Relaxed point defects in BeSiAsP (Cc)

Each is one defect in a periodic cell, named by the atoms that it adds and removes. Nearby atoms may have rearranged, and its site needn't be the most stable one. Unless it was free, the lattice is the bulk crystal's, which may come from another functional.

One Si vacancy (As16Be16P16Si15), relaxed in r2SCAN:
63
Lattice="-7.3899 -7.39 0.0021 7.3899 -7.39 -0.0021 -22.126 0 10.4183" pbc="T T T"
Si 0.112 -10.207 0.019
Be 3.692 -10.067 -0.001
Si 0.085 -2.792 0.001
Si 3.718 -6.251 0.165
P -3.571 -8.36 1.327
P 3.799 -8.305 1.254
As -7.404 -8.233 1.3
As 0.006 -8.247 1.306
P -7.268 -4.666 1.323
P 0.099 -4.675 1.263
As -3.699 -4.543 1.298
As -9.341 -4.487 2.463
Be -9.261 -8.354 2.581
Be -1.807 -8.371 2.631
Si -5.446 -8.26 2.592
Be -5.531 -4.671 2.617
Si -1.741 -4.57 2.601
Si -5.399 -0.897 2.578
Be -5.729 -12.08 2.699
As -5.465 -10.227 3.872
P -9.104 -10.097 3.893
As -9.231 -6.506 3.886
As -1.828 -6.518 3.911
P -12.79 -6.427 3.893
P -5.415 -6.418 3.908
As -5.522 -2.827 3.915
P -9.047 -2.678 3.969
Be -11.057 -13.795 5.216
Si -10.95 -10.207 5.206
Be -14.719 -10.08 5.25
Be -7.351 -10.114 5.185
Si -14.646 -6.5 5.217
Si -7.275 -6.492 5.196
Be -11.044 -6.386 5.203
Si -10.912 -2.795 5.222
As -14.754 -11.938 6.514
P -14.64 -8.338 6.54
As -18.452 -8.239 6.526
As -11.059 -8.246 6.501
P -18.338 -4.666 6.517
P -10.945 -4.657 6.512
As -14.755 -4.547 6.513
P -14.646 -0.976 6.486
Be -16.587 -12.062 7.813
Be -20.296 -8.364 7.808
Be -12.888 -8.356 7.819
Be -16.594 -4.714 7.825
Si -20.193 -4.624 7.817
Si -12.795 -4.571 7.815
Si -16.492 -0.886 7.801
Si -16.501 -8.223 7.852
As -16.6 -10.213 9.11
P -20.183 -10.106 9.112
As -20.271 -6.556 9.118
As -12.909 -6.521 9.129
P -23.872 -6.423 9.107
As -16.586 -2.859 9.119
P -20.198 -2.75 9.11
P -16.558 -6.397 9.178
Be -25.834 -9.874 10.258
Be -22.164 -13.771 10.411
Si -25.715 -6.498 10.414
Be -22.114 -6.427 10.38
